Relaxed structures from a DFT study of interstitial H in amorphous In-Ga-Zn oxide (In:Ga:Zn = 10:1:1)

They can include metastable forms and reference structures, such as a clean host or a free molecule. Learned potentials proposed many of the starting structures, and made any amorphous part.

A periodic cell (Ga6HIn60O105Zn6, charge +1), relaxed in r2SCAN:
178
Lattice="13.3139 0 0 0 13.3139 0 0 0 13.3139" pbc="T T T"
O 12.494 2.235 0.043
O 2.412 4.907 0.011
O 1.82 7.725 0.037
In 13.009 7.853 0.121
O 8.72 10.725 0.134
In 6.233 3.406 0.244
Zn 10.815 5.706 0.162
In 6.239 6.74 0.158
O 1.895 2.428 0.54
In 6.794 9.645 0.581
In 10.308 9.601 0.714
O 12.708 5.69 0.781
O 4.897 8.493 0.889
In 2.969 9.604 0.943
O 6.206 11.634 0.882
O 10.094 0.255 0.99
In 8.21 12.649 0.987
O 4.644 2.339 1.105
In 13.078 11.444 1.058
O 4.907 5.468 1.172
In 3.025 6.478 1.31
In 0.497 1.177 1.369
O 9.59 3.172 1.634
Ga 8.485 4.719 1.639
O 1.419 10.684 1.917
In 2.985 3.449 2.049
O 10.008 5.806 1.951
O 11.428 10.805 2.168
O 6.987 3.62 2.259
O 7.437 6.273 2.266
O 12.781 8.084 2.3
O 6.964 0.454 2.354
O 12.902 13.105 2.494
O 2.782 8.175 2.578
In 5.284 12.189 2.613
O 9.534 9.074 2.664
O 2.188 5.241 2.764
O 6.733 9.298 2.756
O 3.839 10.669 2.825
In 11.966 5.832 2.88
In 10.848 12.779 2.93
In 5.679 2.047 2.985
O 12.09 3.583 3.092
In 5.857 5.255 3.206
O 8.887 11.902 3.187
O 4.245 0.515 3.255
O 1.622 2.002 3.272
Ga 10.357 2.892 3.26
In 4.816 8.686 3.325
In 8.815 7.245 3.379
O 4.392 3.696 3.639
In 11.47 9.19 3.569
Ga 2.124 10.953 3.595
In 1.126 7.936 3.806
O 10.009 1.213 3.973
O 4.693 6.734 4.04
In 8.007 10.208 4.123
O 10.728 7.091 4.205
In 7.897 0.118 4.297
Ga 2.804 0.91 4.265
O 13.29 6.316 4.355
O 6.392 11.784 4.396
In 0.17 3.043 4.543
O 9.559 3.975 4.539
O 1.96 12.572 4.525
In 3.169 5.445 4.686
O 1.092 9.87 4.706
O 6.731 1.834 4.807
O 11.477 12.337 4.942
O 6.85 5.122 5.053
Zn 7.79 3.466 5.156
O 8.404 8.385 5.215
O 4.566 9.464 5.282
O 1.64 4.199 5.401
In 0.104 12.667 5.452
O 2.174 7.17 5.557
O 11.551 9.429 5.611
O 12.917 1.393 5.783
O 3.508 1.686 5.753
In 10.605 0.625 6.053
O 12.366 4.119 6.061
Ga 10.553 4.208 6.109
In 10.577 7.642 6.216
In 5.404 11.16 6.178
O 8.656 13.269 6.242
In 0.417 5.809 6.325
In 5.457 1.669 6.511
In 3.285 8.612 6.649
Zn 2.732 3.196 6.678
O 3.937 4.831 6.701
O 7.368 10.527 6.683
In 5.99 5.149 6.93
O 9.951 5.731 6.869
In 13.148 9.629 6.904
O 10.145 2.607 6.971
O 6.938 3.197 7.095
O 5.837 13.033 7.146
In 7.548 8.535 7.24
O 12.538 7.376 7.285
O 0.347 11.695 7.294
In 12.607 2.268 7.777
O 1.655 9.245 7.788
O 4.239 10.555 7.838
O 7.252 6.489 7.885
In 7.851 12.3 7.899
O 11.437 0.398 7.989
O 1.385 2.811 7.968
O 4.31 7.415 8.011
O 9.529 8.264 7.982
O 1.554 5.74 8.056
In 8.539 2.694 8.349
O 4.506 1.868 8.422
Ga 3.366 5.894 8.397
O 2.811 13.08 8.401
In 2.262 11.104 8.544
O 12.361 4.045 8.823
In 9.263 6.152 8.775
Zn 12.937 12.634 8.904
O 12.072 9.637 8.951
Zn 10.112 9.807 9.017
O 5.012 5.122 9.109
In 4.806 13.123 9.105
O 8.531 0.802 9.209
O 6.739 8.784 9.22
O 9.296 11.528 9.244
H 3.729 8.298 9.263
In 2.188 1.494 9.362
In 12.413 7.555 9.363
O 9.499 4.138 9.528
O 0.074 1.169 9.627
In 1.044 4.412 9.559
O 6.575 11.934 9.56
Zn 10.326 13.297 9.62
In 6.084 6.884 9.78
In 5.321 10.168 9.804
In 5.036 3.155 9.896
O 7.12 3.11 10.04
O 3.619 8.933 10.019
O 2.851 3.504 10.241
O 10.77 6.662 10.209
O 0.968 11.407 10.201
O 2.513 6.317 10.335
In 11.352 3.815 10.588
O 8.041 6.311 10.596
O 4.047 11.726 10.581
O 11.76 12.36 10.65
In 12.546 10.389 10.938
In 7.435 1.179 10.985
O 9.804 9.572 10.999
O 5.332 0.88 11.054
O 0.062 8.255 11.099
O 10.815 1.743 11.183
In 8.262 11.014 11.151
O 2.209 0.893 11.342
O 13.247 4.42 11.319
In 2.18 8.233 11.306
In 8.318 4.309 11.368
In 12.721 0.774 11.582
In 3.587 5.122 11.646
In 9.336 7.667 11.607
O 5.196 6.513 11.653
O 6.335 10.293 11.775
In 2.275 12.129 11.814
O 4.838 3.426 11.996
In 5.466 12.229 12.216
O 7.682 12.822 12.161
O 10.255 4.303 12.326
O 2.364 10.127 12.387
O 8.001 2.425 12.591
In 3.642 1.601 12.66
O 12.313 9.988 13.017
O 0.461 12.91 13.038
O 7.841 8.005 13.097
In 10.19 2.123 13.244
In 0.476 4.061 13.239
O 7.592 5.018 13.244
O 10.837 7.684 13.153
O 3.762 12.864 13.262

A periodic cell (Ga6HIn60O105Zn6, charge +1), relaxed in HSE06:
178
Lattice="13.3139 0 0 0 13.3139 0 0 0 13.3139" pbc="T T T"
O 12.502 2.255 0.044
O 1.802 7.73 0.031
In 6.208 6.748 0.128
In 13.001 7.869 0.136
In 6.214 3.433 0.24
Zn 10.823 5.721 0.171
O 8.711 10.718 0.154
O 1.897 2.445 0.556
In 6.766 9.654 0.558
In 10.306 9.616 0.721
O 12.715 5.702 0.784
O 4.876 8.509 0.847
In 2.958 9.596 0.932
O 6.202 11.648 0.881
O 10.067 0.269 1.002
In 13.08 11.45 1.049
In 8.205 12.643 0.988
O 4.647 2.346 1.109
O 4.911 5.494 1.169
In 0.494 1.183 1.337
In 3.012 6.463 1.299
Ga 8.482 4.726 1.642
O 9.596 3.186 1.652
O 1.427 10.705 1.895
O 10.023 5.805 1.962
In 2.98 3.415 2.089
O 6.975 3.616 2.242
O 11.432 10.803 2.166
O 7.463 6.252 2.311
O 12.776 8.095 2.305
O 6.97 0.431 2.378
O 12.879 13.12 2.436
O 2.775 8.164 2.558
In 5.295 12.17 2.629
O 9.54 9.062 2.666
O 6.689 9.318 2.721
O 2.216 5.222 2.756
O 3.834 10.669 2.82
In 11.968 5.835 2.888
In 10.847 12.787 2.928
In 5.696 2.035 2.981
O 12.084 3.6 3.128
In 5.857 5.25 3.202
O 8.898 11.9 3.197
O 4.26 0.503 3.258
O 1.626 1.996 3.287
Ga 10.354 2.901 3.281
In 4.796 8.688 3.324
In 8.833 7.237 3.398
O 4.408 3.684 3.63
In 11.469 9.189 3.568
Ga 2.119 10.96 3.579
In 1.134 7.943 3.803
O 10.019 1.215 3.979
O 4.687 6.732 4.008
In 8.002 10.188 4.054
O 10.729 7.098 4.226
In 7.892 0.092 4.312
Ga 2.819 0.904 4.266
O 13.293 6.335 4.35
O 6.404 11.75 4.404
O 1.941 12.58 4.509
In 0.171 3.051 4.554
O 9.559 3.966 4.571
In 3.179 5.448 4.682
O 1.104 9.864 4.676
O 6.73 1.81 4.814
O 11.501 12.373 4.934
O 6.81 5.088 5.061
Zn 7.782 3.453 5.172
O 8.359 8.41 5.186
O 4.545 9.466 5.281
O 1.644 4.207 5.386
O 2.179 7.166 5.548
In 0.111 12.695 5.467
O 11.581 9.413 5.604
O 12.932 1.41 5.792
O 3.522 1.683 5.754
In 10.595 0.629 6.053
O 12.374 4.137 6.066
Ga 10.562 4.201 6.133
In 10.619 7.633 6.234
In 5.416 11.133 6.191
O 8.667 13.239 6.244
In 0.43 5.817 6.314
In 5.461 1.65 6.52
In 3.281 8.603 6.646
Zn 2.729 3.199 6.668
O 3.939 4.835 6.691
O 7.341 10.513 6.749
In 5.988 5.127 6.94
O 9.984 5.734 6.894
In 13.146 9.646 6.913
O 10.126 2.6 6.977
O 6.939 3.18 7.112
O 5.833 13.018 7.144
In 7.555 8.525 7.237
O 12.559 7.385 7.307
O 0.35 11.705 7.284
In 12.629 2.238 7.788
O 1.661 9.28 7.754
O 4.236 10.557 7.843
O 7.255 6.479 7.872
In 7.84 12.291 7.899
O 11.453 0.4 7.976
O 1.393 2.779 7.97
O 1.551 5.694 8.047
O 4.275 7.414 8.011
O 9.532 8.268 7.956
O 4.544 1.856 8.441
In 8.538 2.7 8.37
Ga 3.354 5.889 8.402
O 2.83 13.087 8.419
In 2.275 11.121 8.521
O 12.354 3.979 8.844
In 9.26 6.155 8.78
Zn 12.954 12.633 8.913
O 12.068 9.659 8.962
Zn 10.101 9.805 9.028
O 5.015 5.117 9.091
In 4.822 13.121 9.118
O 8.532 0.816 9.226
O 6.703 8.758 9.205
O 9.285 11.534 9.237
H 3.733 8.29 9.279
In 2.199 1.49 9.374
In 12.388 7.588 9.373
O 9.502 4.144 9.541
In 1.028 4.387 9.546
O 6.576 11.923 9.556
Zn 10.323 13.262 9.582
O 0.089 1.156 9.654
In 6.085 6.867 9.77
In 5.319 10.163 9.799
In 5.048 3.161 9.896
O 3.634 8.915 10.039
O 7.124 3.122 10.061
O 2.854 3.519 10.208
O 10.745 6.713 10.198
O 0.996 11.414 10.186
O 2.512 6.326 10.324
In 11.348 3.785 10.606
O 8.041 6.31 10.594
O 4.065 11.724 10.583
O 11.769 12.347 10.639
In 12.601 10.402 10.939
In 7.449 1.193 11.003
O 9.721 9.567 10.983
O 5.366 0.865 11.063
O 0.07 8.274 11.082
In 8.239 11.032 11.141
O 10.816 1.748 11.225
O 2.263 0.895 11.339
O 13.243 4.407 11.309
In 2.178 8.232 11.307
In 8.322 4.321 11.38
In 12.69 0.761 11.584
In 3.57 5.113 11.62
O 5.198 6.47 11.629
In 9.304 7.679 11.616
O 6.33 10.313 11.771
In 2.299 12.133 11.803
O 4.822 3.415 11.991
In 5.473 12.241 12.212
O 7.697 12.825 12.163
O 10.253 4.32 12.325
O 2.346 10.134 12.386
O 7.999 2.444 12.598
In 3.654 1.598 12.678
O 12.313 10 13.008
O 0.452 12.916 13.016
O 10.825 7.709 13.147
O 7.799 8.004 13.089
In 0.48 4.078 13.227
O 3.77 12.867 13.246
In 10.18 2.133 13.267
O 2.398 4.933 13.289
O 7.582 5.028 13.251

A periodic cell (Ga6HIn60O105Zn6, charge +1), relaxed in r2SCAN:
178
Lattice="13.3139 0 0 0 13.3139 0 0 0 13.3139" pbc="T T T"
O 12.514 2.192 0.098
O 1.835 7.811 0.097
O 8.749 10.705 0.104
In 6.344 3.271 0.206
O 2.388 4.856 0.208
Zn 10.842 5.712 0.188
In 6.286 6.726 0.225
In 13.028 7.871 0.161
O 1.942 2.366 0.525
In 6.848 9.651 0.564
O 12.735 5.686 0.803
In 10.35 9.642 0.758
O 6.27 11.653 0.796
O 4.948 8.53 0.908
In 2.961 9.662 0.949
In 8.235 12.65 0.893
O 10.111 0.24 0.985
O 4.683 2.345 1.063
In 13.167 11.421 1.149
O 4.853 5.583 1.266
In 0.549 1.144 1.389
In 2.973 6.543 1.376
O 9.606 3.16 1.636
Ga 8.511 4.717 1.636
In 2.99 3.488 2.002
O 10.018 5.804 1.964
O 1.436 10.587 2.081
O 7.002 3.639 2.242
O 7.445 6.304 2.222
O 11.473 10.815 2.206
O 6.981 0.51 2.275
O 12.81 8.034 2.344
In 5.297 12.306 2.47
O 12.924 13.11 2.53
O 3.91 10.761 2.562
O 2.835 8.219 2.659
O 9.589 9.088 2.675
O 6.808 9.319 2.794
O 2.237 5.293 2.877
In 11.986 5.863 2.93
In 10.844 12.778 2.936
In 5.686 2.086 2.983
O 12.101 3.622 3.136
O 4.218 0.581 3.173
In 5.892 5.278 3.187
In 4.84 8.877 3.208
O 8.876 11.913 3.203
O 1.627 2.031 3.288
Ga 10.368 2.913 3.277
In 8.822 7.279 3.364
O 4.414 3.745 3.554
In 11.521 9.194 3.609
Ga 2.329 10.784 3.784
In 1.17 7.882 3.872
O 10.02 1.226 3.971
O 4.818 6.918 4.143
Ga 2.798 0.875 4.247
O 10.737 7.093 4.215
In 8.007 10.258 4.227
In 7.881 0.165 4.252
O 6.317 11.863 4.308
O 13.311 6.306 4.448
O 2.014 12.506 4.522
In 0.19 3.071 4.582
O 9.568 3.988 4.557
O 0.95 9.813 4.736
O 6.739 1.894 4.8
In 3.224 5.334 4.75
O 11.487 12.358 4.946
O 6.91 5.262 5.002
O 3.886 9.951 4.974
H 5.157 7.155 5.084
Zn 7.771 3.563 5.2
O 8.41 8.356 5.205
In 0.13 12.662 5.385
O 1.631 4.218 5.526
O 2.308 7.109 5.615
O 11.48 9.459 5.651
O 12.979 1.392 5.803
O 3.471 1.605 5.762
In 5.269 11.291 6.049
In 10.595 0.628 6.055
O 12.395 4.11 6.126
Ga 10.576 4.216 6.119
In 10.495 7.673 6.216
O 8.658 13.205 6.183
O 4.247 4.378 6.366
In 0.488 5.834 6.433
In 5.418 1.845 6.509
O 7.206 10.474 6.507
O 5.305 7.591 6.577
In 3.421 8.642 6.622
Zn 2.763 3.147 6.717
In 13.185 9.604 6.825
In 5.94 5.401 6.875
O 9.989 5.735 6.887
O 10.147 2.612 6.977
O 6.939 3.305 7.092
In 7.307 8.407 7.141
O 5.787 13.111 7.089
O 12.558 7.387 7.268
O 0.357 11.692 7.258
O 1.713 9.225 7.738
O 4.229 10.451 7.721
In 12.626 2.298 7.778
In 7.776 12.24 7.791
O 9.389 8.265 7.941
O 11.431 0.424 7.985
O 1.423 2.882 8.033
O 7.323 6.33 8.083
In 8.51 2.742 8.332
O 1.643 5.992 8.27
O 2.839 13.09 8.356
O 4.503 1.925 8.484
In 2.22 11.135 8.459
O 12.414 4.091 8.84
In 9.327 6.167 8.8
O 12.061 9.646 8.915
Zn 10.09 9.778 8.913
Zn 12.908 12.629 8.858
O 4.766 5.525 9.026
O 9.26 11.513 9.123
In 4.825 13.116 9.072
O 8.483 0.825 9.167
Ga 3.181 6.548 9.158
O 6.706 8.735 9.203
In 12.489 7.589 9.342
In 2.228 1.499 9.354
O 6.517 11.808 9.443
O 0.111 1.141 9.604
O 9.527 4.119 9.554
In 1.093 4.432 9.595
Zn 10.271 13.265 9.552
O 3.692 8.285 9.703
In 5.192 10.011 9.692
In 4.986 3.448 9.752
In 6.232 6.865 9.938
O 7.048 3.195 10.031
O 10.84 6.708 10.203
O 0.957 11.365 10.183
O 2.895 3.57 10.321
O 3.968 11.569 10.42
In 11.386 3.793 10.593
O 11.733 12.363 10.602
O 8.153 6.319 10.696
O 2.322 6.254 10.806
In 7.379 1.183 10.925
O 9.836 9.609 10.935
In 12.475 10.39 10.925
In 8.214 10.978 11.018
O 5.327 0.713 11.06
O 0.106 8.318 11.09
O 10.865 1.747 11.203
O 2.252 0.879 11.313
O 13.293 4.274 11.346
In 2.224 8.337 11.324
In 8.364 4.3 11.377
In 12.731 0.738 11.565
In 9.424 7.715 11.626
O 5.255 6.364 11.729
O 6.305 10.217 11.701
In 2.26 12.119 11.746
O 4.922 3.347 11.949
In 3.619 5.017 11.89
O 7.729 12.784 12.046
In 5.459 12.117 12.127
O 10.299 4.302 12.345
O 2.569 10.131 12.323
O 8.056 2.371 12.534
In 3.708 1.538 12.631
O 12.364 10.008 13.047
O 0.489 12.864 13.034
O 7.859 8.001 13.076
O 10.878 7.704 13.184
O 3.776 12.785 13.196
In 10.241 2.111 13.255
In 0.441 4.008 13.288
O 7.595 4.965 13.252

A periodic cell (Ga6HIn60O105Zn6, charge +1), relaxed in HSE06:
178
Lattice="13.3139 0 0 0 13.3139 0 0 0 13.3139" pbc="T T T"
O 12.525 2.242 0.134
O 1.81 7.809 0.103
In 6.349 3.265 0.196
O 2.397 4.85 0.205
Zn 10.849 5.729 0.197
In 6.269 6.725 0.222
In 13.012 7.89 0.183
O 8.729 10.7 0.165
O 1.956 2.365 0.532
In 6.831 9.665 0.558
O 12.739 5.705 0.811
In 10.34 9.654 0.768
O 6.254 11.67 0.797
O 4.929 8.564 0.902
In 2.952 9.666 0.944
In 8.227 12.649 0.876
O 10.083 0.251 1.003
O 4.698 2.342 1.06
In 13.154 11.436 1.126
O 4.847 5.628 1.285
In 0.547 1.161 1.371
In 2.953 6.539 1.375
Ga 8.506 4.72 1.636
O 9.613 3.171 1.655
In 2.998 3.478 2.006
O 10.024 5.801 1.971
O 1.429 10.615 2.046
O 6.993 3.634 2.226
O 7.457 6.29 2.244
O 11.475 10.812 2.202
O 6.993 0.487 2.293
O 12.801 8.045 2.351
In 5.312 12.286 2.499
O 12.897 13.122 2.461
O 2.819 8.217 2.646
O 3.889 10.772 2.567
O 9.595 9.07 2.674
O 6.774 9.358 2.784
O 2.252 5.278 2.869
In 11.987 5.869 2.943
In 10.842 12.779 2.943
In 5.697 2.075 2.979
O 4.233 0.573 3.172
O 12.094 3.647 3.18
In 5.889 5.27 3.182
In 4.822 8.88 3.194
O 1.629 2.037 3.293
Ga 10.366 2.926 3.3
O 8.899 11.898 3.265
In 8.838 7.269 3.365
O 4.423 3.737 3.538
In 11.51 9.189 3.6
Ga 2.307 10.811 3.753
In 1.171 7.896 3.875
O 10.032 1.231 3.978
O 4.82 6.923 4.124
Ga 2.813 0.888 4.24
O 10.736 7.091 4.226
In 7.997 10.241 4.214
In 7.883 0.149 4.259
O 6.321 11.859 4.327
O 0.005 6.325 4.446
O 1.997 12.528 4.509
In 0.196 3.087 4.594
O 9.567 3.983 4.589
In 3.216 5.346 4.74
O 0.975 9.818 4.715
O 6.734 1.871 4.8
O 11.519 12.409 4.946
O 6.883 5.23 5.001
O 3.917 9.945 4.972
H 5.159 7.152 5.055
Zn 7.765 3.545 5.218
O 8.398 8.355 5.186
In 0.144 12.697 5.419
O 1.628 4.233 5.525
O 2.31 7.117 5.605
O 11.511 9.438 5.635
O 13.025 1.417 5.817
O 3.5 1.619 5.753
In 10.58 0.641 6.055
O 12.402 4.12 6.146
Ga 10.585 4.214 6.144
In 5.276 11.262 6.054
In 10.501 7.674 6.218
O 8.655 13.209 6.191
O 4.219 4.447 6.367
In 0.497 5.849 6.432
In 5.437 1.798 6.521
O 7.201 10.454 6.507
O 5.313 7.59 6.568
In 3.434 8.639 6.595
Zn 2.778 3.164 6.706
In 13.199 9.604 6.81
In 5.935 5.402 6.863
O 10.024 5.744 6.911
O 10.12 2.611 6.98
O 6.928 3.277 7.106
In 7.296 8.393 7.139
O 5.786 13.079 7.102
O 12.575 7.401 7.285
O 0.366 11.686 7.251
O 1.728 9.246 7.69
O 4.23 10.437 7.721
In 12.661 2.283 7.781
In 7.768 12.207 7.759
O 9.373 8.264 7.915
O 11.455 0.435 7.962
O 1.448 2.864 8.04
O 7.32 6.311 8.078
O 1.644 5.966 8.28
In 8.505 2.748 8.351
In 2.235 11.131 8.435
O 2.867 13.075 8.363
O 4.527 1.91 8.494
In 9.318 6.169 8.802
O 12.421 4.026 8.871
O 12.051 9.662 8.936
Zn 10.077 9.762 8.926
Zn 12.924 12.625 8.851
O 4.761 5.516 9.046
O 9.253 11.512 9.074
In 4.844 13.098 9.089
O 8.5 0.842 9.192
Ga 3.172 6.534 9.178
O 6.657 8.699 9.196
In 2.248 1.483 9.345
In 12.46 7.616 9.347
O 6.531 11.764 9.422
Zn 10.269 13.216 9.489
O 0.135 1.121 9.614
O 9.532 4.121 9.567
In 1.093 4.41 9.595
O 3.653 8.283 9.716
In 5.167 9.985 9.695
In 4.993 3.434 9.759
In 6.231 6.833 9.937
O 7.05 3.2 10.053
O 10.807 6.762 10.19
O 0.99 11.37 10.163
O 2.905 3.581 10.313
O 3.988 11.56 10.424
In 11.389 3.776 10.616
O 11.743 12.346 10.574
O 8.147 6.313 10.698
O 2.325 6.252 10.825
In 7.403 1.185 10.939
O 9.697 9.603 10.909
In 12.544 10.402 10.917
In 8.141 10.991 10.945
O 5.369 0.689 11.048
O 0.111 8.332 11.07
O 2.315 0.871 11.288
O 10.896 1.761 11.263
O 13.294 4.295 11.347
In 2.213 8.326 11.338
In 8.372 4.304 11.386
In 12.713 0.714 11.548
In 9.38 7.729 11.636
O 5.254 6.342 11.73
O 6.279 10.228 11.703
In 2.281 12.121 11.729
In 3.617 5.003 11.883
O 4.915 3.331 11.952
O 7.74 12.768 12.036
In 5.456 12.121 12.134
O 10.297 4.32 12.346
O 2.53 10.13 12.328
O 8.062 2.374 12.541
In 3.71 1.535 12.646
O 12.357 10.022 13.029
O 0.476 12.877 12.998
O 7.818 8.001 13.083
O 10.861 7.731 13.172
O 3.772 12.788 13.174
In 10.259 2.121 13.29
In 0.446 4.034 13.282
O 7.585 4.963 13.254

A periodic cell (Ga6HIn60O105Zn6, charge -1), relaxed in r2SCAN:
178
Lattice="13.3139 0 0 0 13.3139 0 0 0 13.3139" pbc="T T T"
O 2.342 4.849 0.087
Zn 10.796 5.713 0.139
O 1.829 7.755 0.07
In 12.998 7.849 0.091
In 6.331 3.274 0.245
O 8.636 10.693 0.2
O 12.45 2.231 0.275
In 6.251 6.683 0.285
O 1.916 2.341 0.52
O 12.718 5.654 0.641
In 6.731 9.645 0.592
In 10.245 9.592 0.749
In 2.949 9.578 0.948
O 6.132 11.644 0.865
O 10.045 0.207 1.004
O 4.878 8.448 0.962
In 13 11.473 1.025
In 8.154 12.627 0.965
O 4.666 2.289 1.06
O 4.823 5.443 1.216
In 0.516 1.138 1.433
In 2.966 6.485 1.373
O 9.606 3.151 1.623
Ga 8.501 4.696 1.663
O 1.347 10.653 1.841
O 10.007 5.802 1.933
In 2.976 3.476 1.956
O 11.394 10.773 2.187
O 6.917 0.471 2.336
O 6.991 3.609 2.273
O 7.417 6.261 2.262
O 12.722 7.969 2.313
O 12.859 13.06 2.513
O 2.726 8.187 2.624
In 5.211 12.209 2.595
O 9.49 9.054 2.705
O 3.776 10.68 2.733
O 2.149 5.225 2.825
O 6.69 9.329 2.773
In 11.919 5.844 2.903
In 10.784 12.763 2.934
In 5.636 2.047 2.994
O 12.05 3.635 3.202
In 5.856 5.228 3.241
O 8.818 11.923 3.208
O 4.178 0.532 3.264
O 1.56 2.016 3.283
Ga 10.32 2.912 3.284
In 4.779 8.686 3.32
O 4.356 3.672 3.544
In 8.716 7.253 3.466
Ga 2.062 10.891 3.535
In 11.431 9.153 3.585
In 1.073 7.84 3.835
O 9.98 1.226 3.973
O 4.665 6.721 4.035
O 10.642 7.079 4.239
In 7.935 10.248 4.161
In 7.814 0.168 4.297
Ga 2.723 0.892 4.279
O 6.314 11.839 4.38
O 9.545 4.044 4.536
O 13.181 6.273 4.473
O 1.899 12.519 4.457
In 0.154 3.08 4.607
O 1.026 9.82 4.644
In 3.213 5.34 4.721
O 6.687 1.92 4.834
O 11.414 12.338 4.941
O 6.901 5.27 5.066
O 8.26 8.413 5.213
O 4.422 9.632 5.182
Zn 7.766 3.568 5.293
In 0.053 12.595 5.4
O 1.607 4.227 5.493
O 2.174 7.11 5.518
O 11.551 9.402 5.623
O 13.004 1.347 5.787
O 3.321 1.584 5.834
In 10.52 0.616 6.052
Ga 10.546 4.176 6.132
In 5.332 11.262 6.173
O 8.612 13.176 6.187
O 12.373 4.033 6.29
O 4.281 4.199 6.321
In 10.642 7.591 6.262
In 5.308 1.941 6.507
In 0.52 5.841 6.461
In 3.302 8.595 6.555
O 7.265 10.542 6.664
O 9.888 2.58 6.823
Zn 2.671 3.204 6.769
In 5.836 5.425 6.903
O 10.01 5.704 6.944
In 13.133 9.527 6.967
O 5.792 13.164 7.123
O 6.885 3.34 7.169
O 12.589 7.377 7.302
In 7.504 8.556 7.258
O 0.314 11.619 7.256
O 4.527 7.168 7.405
In 12.699 2.12 7.771
O 1.711 9.218 7.758
O 4.201 10.512 7.811
O 11.354 0.335 7.944
O 9.504 8.311 7.913
In 7.811 12.314 7.881
O 7.263 6.524 7.961
O 1.327 2.984 8.115
O 1.917 5.824 8.072
In 8.477 2.736 8.368
O 2.826 13.095 8.354
O 4.445 1.915 8.502
In 2.217 11.144 8.464
H 11.611 3.044 8.805
In 9.212 6.202 8.807
Zn 12.817 12.507 8.827
Ga 3.413 6.598 8.861
O 12.068 9.536 8.988
Zn 10.108 9.778 9.05
In 4.811 13.114 9.071
O 8.499 0.819 9.221
O 4.901 5.359 9.211
O 9.283 11.534 9.188
In 2.249 1.527 9.345
O 6.772 8.823 9.286
O 0.199 0.935 9.414
O 9.519 4.173 9.528
In 12.419 7.394 9.474
O 6.525 11.84 9.513
O 12.685 5.352 9.594
Zn 10.327 0.002 9.679
In 1.265 4.556 9.672
In 5.041 3.346 9.823
In 5.142 10.02 9.757
O 3.821 8.282 9.861
In 6.132 6.948 9.955
O 7.103 3.13 10.083
O 10.551 6.938 10.232
O 1.035 11.223 10.219
O 2.941 3.467 10.383
In 11.463 3.827 10.478
O 3.98 11.646 10.479
O 2.396 6.228 10.619
O 11.833 12.342 10.584
O 7.997 6.272 10.689
In 12.532 10.36 10.931
In 7.378 1.163 10.982
O 9.687 9.647 11.024
In 8.101 10.999 11.01
O 5.29 0.778 11.067
O 10.898 1.664 11.205
O 0.121 3.305 11.212
O 0.109 8.272 11.172
O 2.135 0.863 11.31
In 2.259 8.275 11.305
In 8.396 4.289 11.392
In 12.938 0.962 11.469
In 9.245 7.739 11.658
In 3.672 5.075 11.833
O 5.213 6.488 11.802
O 6.219 10.231 11.765
In 2.229 12.09 11.783
O 4.948 3.385 11.994
O 7.627 12.773 12.127
In 5.388 12.157 12.179
O 10.376 4.284 12.26
O 2.639 10.092 12.322
In 3.639 1.579 12.594
O 8.075 2.367 12.574
O 12.27 9.989 13.019
O 0.439 12.925 13.009
In 10.272 2.061 13.246
In 0.419 3.942 13.172
O 10.805 7.7 13.174
O 7.791 7.996 13.155
O 3.696 12.839 13.205
O 7.623 4.958 13.272
